Relaxed structures from a DFT study of Mo(C6H6)2 adsorbed on Si-terminated Mo3Si(110)

They can include metastable forms and reference structures, such as a clean host or a free molecule. Learned potentials proposed many of the starting structures, and made any amorphous part.

A slab (C12H12Mo73Si36, net moment 0.4 μB), relaxed in rev-vdW-DF2 with the first 48 atoms held:
133
Lattice="14.6733 0 0 -4.8911 13.8341 0 0 0 27.5" pbc="T T F"
Si 7.337 0 6
Si 3.261 1.153 6
Si -0.815 2.306 6
Si 9.782 3.459 6
Si 5.706 4.611 6
Si 1.63 5.764 6
Si -2.446 6.917 6
Si 8.152 8.07 6
Si 4.076 9.223 6
Si 0 10.376 6
Si -4.076 11.528 6
Si 6.522 12.681 6
Mo 0.815 0.288 6.865
Mo 9.782 0.865 6.865
Mo 7.337 2.594 6.865
Mo 1.63 3.17 6.865
Mo -0.815 4.9 6.865
Mo 8.152 5.476 6.865
Mo 5.706 7.205 6.865
Mo 0 7.782 6.865
Mo -2.446 9.511 6.865
Mo 6.521 10.087 6.865
Mo 4.076 11.817 6.865
Mo -1.63 12.393 6.865
Mo 5.299 0.576 7.729
Mo 12.635 0.576 7.729
Mo 4.484 2.882 7.729
Mo 11.82 2.882 7.729
Mo 3.668 5.188 7.729
Mo 11.005 5.188 7.729
Mo 2.853 7.493 7.729
Mo 10.19 7.493 7.729
Mo 2.038 9.799 7.729
Mo 9.375 9.799 7.729
Mo 1.223 12.105 7.729
Mo 8.559 12.105 7.729
Mo 8.152 0.288 8.594
Mo 2.446 0.865 8.594
Mo 0 2.594 8.594
Mo 8.967 3.17 8.594
Mo 6.522 4.9 8.594
Mo 0.815 5.476 8.594
Mo -1.63 7.205 8.594
Mo 7.337 7.782 8.594
Mo 4.891 9.511 8.594
Mo -0.815 10.087 8.594
Mo -3.261 11.817 8.594
Mo 5.706 12.393 8.594
Si 0.016 0.005 9.436
Si 10.582 1.148 9.436
Si 6.537 2.311 9.436
Si 2.43 3.453 9.436
Si -1.615 4.616 9.435
Si 8.95 5.758 9.435
Si 4.908 6.923 9.436
Si 0.802 8.066 9.436
Si -3.245 9.228 9.435
Si 7.321 10.37 9.437
Si 3.278 11.533 9.436
Si -0.831 12.676 9.436
Mo 4.172 1.476 10.319
Mo 12.947 1.982 10.32
Mo 10.693 3.781 10.319
Mo 4.796 4.288 10.319
Mo 2.543 6.088 10.314
Mo 11.315 6.594 10.314
Mo 9.063 8.393 10.319
Mo 3.164 8.9 10.322
Mo 0.912 10.699 10.316
Mo 9.686 11.206 10.32
Mo 7.433 13.004 10.319
Mo 1.534 13.512 10.319
Mo 1.223 1.729 11.162
Mo 8.56 1.73 11.163
Mo 0.406 4.034 11.162
Mo 7.745 4.035 11.162
Mo -0.406 6.342 11.157
Mo 6.931 6.341 11.163
Mo -1.221 8.647 11.159
Mo 6.114 8.646 11.163
Mo -2.039 10.952 11.161
Mo 5.299 10.952 11.164
Mo -2.853 13.258 11.163
Mo 4.485 13.258 11.162
Mo 11.338 1.415 12.11
Mo 5.782 2.044 12.109
Mo 3.19 3.719 12.111
Mo 12.301 4.351 12.109
Mo 9.711 6.027 12.109
Mo 4.151 6.654 12.105
Mo 1.555 8.331 12.116
Mo 10.672 8.96 12.109
Mo 8.077 10.637 12.11
Mo 2.521 11.268 12.106
Mo -0.073 12.947 12.111
Mo 9.041 13.573 12.11
Si 3.339 1.181 12.691
Si 13.78 2.28 12.691
Si 9.861 3.488 12.69
Si 5.629 4.585 12.689
Si 1.71 5.785 12.674
Si 12.154 6.891 12.677
Si 8.231 8.097 12.69
Si 3.996 9.194 12.695
Si 0.076 10.409 12.677
Si 10.52 11.5 12.691
Si 6.6 12.709 12.689
Si 2.369 13.806 12.689
H -2.658 7.999 15.749
H 0.659 5.176 15.823
H -1.813 5.63 15.778
C 0.293 6.205 15.8
C -1.105 6.462 15.773
H 2.289 7.094 15.828
C 1.216 7.29 15.803
C -1.583 7.803 15.752
C 0.738 8.63 15.779
C -0.663 8.887 15.759
H 1.446 9.46 15.788
H -1.029 9.916 15.751
Mo -0.212 7.565 17.564
H -1.888 5.696 19.321
C -1.171 6.518 19.343
H 2.233 7.106 19.35
C -1.632 7.865 19.317
H -2.702 8.076 19.276
C 0.702 8.664 19.333
C -0.695 8.938 19.314
H 1.42 9.486 19.305
H -1.047 9.97 19.268
H 0.579 5.212 19.36
C 0.226 6.245 19.366
C 1.163 7.317 19.358

A slab (C12H12Mo73Si36, net moment 0.4 μB), relaxed in rev-vdW-DF2 with the first 48 atoms held:
133
Lattice="14.6733 0 0 -4.8911 13.8341 0 0 0 27.5" pbc="T T F"
Si 7.337 0 6
Si 3.261 1.153 6
Si -0.815 2.306 6
Si 9.782 3.459 6
Si 5.706 4.611 6
Si 1.63 5.764 6
Si -2.446 6.917 6
Si 8.152 8.07 6
Si 4.076 9.223 6
Si 0 10.376 6
Si -4.076 11.528 6
Si 6.522 12.681 6
Mo 0.815 0.288 6.865
Mo 9.782 0.865 6.865
Mo 7.337 2.594 6.865
Mo 1.63 3.17 6.865
Mo -0.815 4.9 6.865
Mo 8.152 5.476 6.865
Mo 5.706 7.205 6.865
Mo 0 7.782 6.865
Mo -2.446 9.511 6.865
Mo 6.521 10.087 6.865
Mo 4.076 11.817 6.865
Mo -1.63 12.393 6.865
Mo 5.299 0.576 7.729
Mo 12.635 0.576 7.729
Mo 4.484 2.882 7.729
Mo 11.82 2.882 7.729
Mo 3.668 5.188 7.729
Mo 11.005 5.188 7.729
Mo 2.853 7.493 7.729
Mo 10.19 7.493 7.729
Mo 2.038 9.799 7.729
Mo 9.375 9.799 7.729
Mo 1.223 12.105 7.729
Mo 8.559 12.105 7.729
Mo 8.152 0.288 8.594
Mo 2.446 0.865 8.594
Mo 0 2.594 8.594
Mo 8.967 3.17 8.594
Mo 6.522 4.9 8.594
Mo 0.815 5.476 8.594
Mo -1.63 7.205 8.594
Mo 7.337 7.782 8.594
Mo 4.891 9.511 8.594
Mo -0.815 10.087 8.594
Mo -3.261 11.817 8.594
Mo 5.706 12.393 8.594
Si 0.015 0.005 9.436
Si 10.582 1.147 9.436
Si 6.538 2.311 9.436
Si 2.431 3.453 9.435
Si -1.616 4.616 9.435
Si 8.95 5.759 9.436
Si 4.907 6.923 9.435
Si 0.8 8.065 9.435
Si -3.245 9.228 9.436
Si 7.321 10.371 9.436
Si 3.276 11.533 9.436
Si -0.831 12.676 9.436
Mo 4.173 1.476 10.316
Mo 12.947 1.984 10.321
Mo 10.692 3.78 10.318
Mo 4.797 4.289 10.318
Mo 2.542 6.087 10.318
Mo 11.316 6.594 10.316
Mo 9.063 8.394 10.318
Mo 3.165 8.9 10.319
Mo 0.911 10.698 10.32
Mo 9.686 11.206 10.319
Mo 7.433 13.004 10.319
Mo 1.535 13.51 10.318
Mo 1.224 1.729 11.161
Mo 8.56 1.729 11.162
Mo 0.408 4.035 11.158
Mo 7.744 4.035 11.162
Mo -0.409 6.34 11.16
Mo 6.928 6.341 11.163
Mo -1.222 8.647 11.162
Mo 6.114 8.647 11.161
Mo -2.038 10.952 11.162
Mo 5.299 10.952 11.163
Mo -2.854 13.257 11.162
Mo 4.483 13.257 11.161
Mo 11.336 1.414 12.109
Mo 5.783 2.044 12.106
Mo 3.19 3.72 12.106
Mo 12.298 4.35 12.107
Mo 9.706 6.026 12.107
Mo 4.153 6.656 12.107
Mo 1.558 8.334 12.11
Mo 10.668 8.963 12.11
Mo 8.077 10.637 12.109
Mo 2.521 11.266 12.109
Mo -0.071 12.941 12.11
Mo 9.041 13.57 12.11
Si 3.345 1.173 12.681
Si 13.784 2.273 12.685
Si 9.86 3.487 12.691
Si 5.628 4.583 12.691
Si 1.705 5.797 12.681
Si 12.144 6.897 12.681
Si 8.23 8.098 12.688
Si 3.999 9.194 12.69
Si 0.078 10.402 12.691
Si 10.519 11.502 12.691
Si 6.598 12.71 12.69
Si 2.368 13.806 12.688
H -1.026 4.784 14.413
H 2.062 3.306 14.483
H -0.045 6.848 15.424
C -1.054 4.918 15.5
C 2.12 3.349 15.578
H 3.113 5.286 15.609
H 1.096 1.443 15.84
H 12.645 3.005 15.869
C -0.482 6.086 16.074
C 2.703 4.476 16.216
C 1.558 2.293 16.346
C 13.066 3.903 16.326
Mo 0.556 4.25 16.957
C -0.449 6.233 17.487
C 2.713 4.556 17.636
C 13.097 4.051 17.741
C 1.57 2.372 17.766
H 0.013 7.114 17.935
H 3.137 5.431 18.131
C -0.994 5.215 18.32
H 1.118 1.577 18.361
H 12.696 3.265 18.382
C 2.146 3.504 18.41
H -0.95 5.317 19.405
H 2.135 3.573 19.498

A slab (C12H12Mo73Si36, net moment 0.3 μB), relaxed in rev-vdW-DF2 with the first 48 atoms held:
133
Lattice="14.6733 0 0 -4.8911 13.8341 0 0 0 27.5" pbc="T T F"
Si 7.337 0 6
Si 3.261 1.153 6
Si -0.815 2.306 6
Si 9.782 3.459 6
Si 5.706 4.611 6
Si 1.63 5.764 6
Si -2.446 6.917 6
Si 8.152 8.07 6
Si 4.076 9.223 6
Si 0 10.376 6
Si -4.076 11.528 6
Si 6.522 12.681 6
Mo 0.815 0.288 6.865
Mo 9.782 0.865 6.865
Mo 7.337 2.594 6.865
Mo 1.63 3.17 6.865
Mo -0.815 4.9 6.865
Mo 8.152 5.476 6.865
Mo 5.706 7.205 6.865
Mo 0 7.782 6.865
Mo -2.446 9.511 6.865
Mo 6.521 10.087 6.865
Mo 4.076 11.817 6.865
Mo -1.63 12.393 6.865
Mo 5.299 0.576 7.729
Mo 12.635 0.576 7.729
Mo 4.484 2.882 7.729
Mo 11.82 2.882 7.729
Mo 3.668 5.188 7.729
Mo 11.005 5.188 7.729
Mo 2.853 7.493 7.729
Mo 10.19 7.493 7.729
Mo 2.038 9.799 7.729
Mo 9.375 9.799 7.729
Mo 1.223 12.105 7.729
Mo 8.559 12.105 7.729
Mo 8.152 0.288 8.594
Mo 2.446 0.865 8.594
Mo 0 2.594 8.594
Mo 8.967 3.17 8.594
Mo 6.522 4.9 8.594
Mo 0.815 5.476 8.594
Mo -1.63 7.205 8.594
Mo 7.337 7.782 8.594
Mo 4.891 9.511 8.594
Mo -0.815 10.087 8.594
Mo -3.261 11.817 8.594
Mo 5.706 12.393 8.594
Si 0.013 0.005 9.437
Si 10.582 1.147 9.436
Si 6.537 2.311 9.435
Si 2.43 3.454 9.435
Si -1.615 4.617 9.436
Si 8.951 5.759 9.436
Si 4.906 6.922 9.436
Si 0.799 8.065 9.436
Si -3.245 9.227 9.436
Si 7.318 10.37 9.436
Si 3.276 11.533 9.436
Si -0.83 12.676 9.435
Mo 4.173 1.476 10.319
Mo 12.947 1.982 10.318
Mo 10.693 3.782 10.319
Mo 4.795 4.289 10.319
Mo 2.541 6.088 10.319
Mo 11.317 6.593 10.319
Mo 9.063 8.391 10.318
Mo 3.163 8.9 10.319
Mo 0.91 10.698 10.321
Mo 9.684 11.205 10.308
Mo 7.433 13.005 10.322
Mo 1.534 13.511 10.319
Mo 1.223 1.729 11.159
Mo 8.558 1.729 11.162
Mo 0.409 4.036 11.162
Mo 7.744 4.035 11.161
Mo -0.408 6.341 11.162
Mo 6.928 6.341 11.163
Mo -1.224 8.646 11.163
Mo 6.111 8.645 11.161
Mo -2.039 10.952 11.161
Mo 5.297 10.952 11.163
Mo -2.855 13.258 11.156
Mo 4.483 13.258 11.161
Mo 11.335 1.413 12.106
Mo 5.784 2.046 12.107
Mo 3.187 3.721 12.109
Mo 12.299 4.352 12.111
Mo 9.706 6.026 12.108
Mo 4.149 6.655 12.11
Mo 1.556 8.332 12.11
Mo 10.669 8.96 12.109
Mo 8.078 10.637 12.098
Mo 2.52 11.267 12.11
Mo -0.075 12.944 12.109
Mo 9.044 13.569 12.119
Si 3.339 1.181 12.685
Si 13.778 2.283 12.681
Si 9.86 3.486 12.689
Si 5.628 4.584 12.689
Si 1.708 5.792 12.69
Si 12.149 6.891 12.69
Si 8.229 8.1 12.69
Si 3.997 9.195 12.689
Si 0.076 10.405 12.692
Si 10.52 11.495 12.669
Si 6.6 12.708 12.693
Si 2.367 13.806 12.689
H 1.519 1.134 15.19
C 1.105 0.156 15.444
H -1.859 12.965 15.35
C -2.93 12.857 15.538
H 13.725 0.88 15.612
C 14.379 0.008 15.666
H -2.815 10.712 15.923
C -3.474 11.58 15.852
C 8.949 12.569 16.003
C 9.804 11.438 16.098
H 7.877 12.462 16.179
H 9.391 10.457 16.342
Mo -4.067 13.052 17.495
H 2.173 1.755 18.536
C 1.711 0.817 18.847
H -1.32 13.514 18.759
H -0.302 1.658 18.965
C -2.389 13.476 18.971
C 0.308 0.761 19.083
C -2.998 12.241 19.333
H -2.395 11.336 19.409
C 9.482 13.363 19.452
C 10.274 12.187 19.578
H 8.405 13.313 19.612
H 9.803 11.237 19.834

A slab (C12H12Mo73Si36, net moment 0.4 μB), relaxed in rev-vdW-DF2 with the first 48 atoms held:
133
Lattice="14.6733 0 0 -4.8911 13.8341 0 0 0 27.5" pbc="T T F"
Si 7.337 0 6
Si 3.261 1.153 6
Si -0.815 2.306 6
Si 9.782 3.459 6
Si 5.706 4.611 6
Si 1.63 5.764 6
Si -2.446 6.917 6
Si 8.152 8.07 6
Si 4.076 9.223 6
Si 0 10.376 6
Si -4.076 11.528 6
Si 6.522 12.681 6
Mo 0.815 0.288 6.865
Mo 9.782 0.865 6.865
Mo 7.337 2.594 6.865
Mo 1.63 3.17 6.865
Mo -0.815 4.9 6.865
Mo 8.152 5.476 6.865
Mo 5.706 7.205 6.865
Mo 0 7.782 6.865
Mo -2.446 9.511 6.865
Mo 6.521 10.087 6.865
Mo 4.076 11.817 6.865
Mo -1.63 12.393 6.865
Mo 5.299 0.576 7.729
Mo 12.635 0.576 7.729
Mo 4.484 2.882 7.729
Mo 11.82 2.882 7.729
Mo 3.668 5.188 7.729
Mo 11.005 5.188 7.729
Mo 2.853 7.493 7.729
Mo 10.19 7.493 7.729
Mo 2.038 9.799 7.729
Mo 9.375 9.799 7.729
Mo 1.223 12.105 7.729
Mo 8.559 12.105 7.729
Mo 8.152 0.288 8.594
Mo 2.446 0.865 8.594
Mo 0 2.594 8.594
Mo 8.967 3.17 8.594
Mo 6.522 4.9 8.594
Mo 0.815 5.476 8.594
Mo -1.63 7.205 8.594
Mo 7.337 7.782 8.594
Mo 4.891 9.511 8.594
Mo -0.815 10.087 8.594
Mo -3.261 11.817 8.594
Mo 5.706 12.393 8.594
Si 0.016 0.006 9.435
Si 10.582 1.148 9.435
Si 6.537 2.311 9.436
Si 2.43 3.454 9.436
Si -1.615 4.616 9.436
Si 8.951 5.759 9.436
Si 4.907 6.923 9.436
Si 0.8 8.065 9.436
Si -3.244 9.228 9.436
Si 7.322 10.37 9.435
Si 3.276 11.534 9.435
Si -0.832 12.676 9.436
Mo 4.171 1.477 10.318
Mo 12.947 1.983 10.319
Mo 10.694 3.781 10.32
Mo 4.795 4.29 10.319
Mo 2.542 6.087 10.319
Mo 11.317 6.593 10.318
Mo 9.064 8.393 10.317
Mo 3.164 8.901 10.321
Mo 0.91 10.698 10.318
Mo 9.688 11.206 10.318
Mo 7.434 13.004 10.319
Mo 1.533 13.511 10.315
Mo 1.223 1.73 11.161
Mo 8.56 1.731 11.162
Mo 0.407 4.035 11.163
Mo 7.744 4.036 11.162
Mo -0.408 6.34 11.161
Mo 6.928 6.34 11.162
Mo -1.222 8.646 11.163
Mo 6.115 8.647 11.162
Mo -2.038 10.952 11.162
Mo 5.299 10.953 11.158
Mo -2.854 13.258 11.162
Mo 4.482 13.258 11.159
Mo 11.34 1.417 12.11
Mo 5.776 2.048 12.11
Mo 3.185 3.721 12.109
Mo 12.303 4.35 12.109
Mo 9.711 6.024 12.11
Mo 4.149 6.654 12.11
Mo 1.553 8.331 12.109
Mo 10.674 8.961 12.107
Mo 8.081 10.638 12.106
Mo 2.516 11.269 12.106
Mo -0.076 12.944 12.106
Mo 9.044 13.573 12.108
Si 3.338 1.181 12.688
Si 13.781 2.277 12.69
Si 9.86 3.485 12.691
Si 5.628 4.586 12.691
Si 1.707 5.793 12.689
Si 12.15 6.889 12.689
Si 8.234 8.093 12.684
Si 4 9.192 12.687
Si 0.078 10.404 12.691
Si 10.519 11.501 12.691
Si 6.597 12.713 12.682
Si 2.36 13.816 12.678
H 3.889 11.773 14.381
H 6.937 10.227 14.551
H 9.786 0.01 15.353
C 3.84 11.94 15.464
C 6.968 10.296 15.645
H 8.017 12.205 15.653
H 5.878 8.43 15.931
H 2.81 10.064 15.867
C 4.427 13.111 16.015
C 3.244 10.965 16.307
C 7.57 11.422 16.269
C 6.357 9.278 16.425
Mo 5.402 11.276 16.97
C 4.435 13.299 17.424
C 3.25 11.153 17.716
C 7.553 11.535 17.687
C 6.34 9.391 17.843
H 9.8 0.348 17.854
H 7.993 12.408 18.17
C 3.85 12.319 18.274
H 5.852 8.626 18.448
H 2.816 10.397 18.371
C 6.938 10.519 18.473
H 3.874 12.454 19.356
H 6.907 10.616 19.559
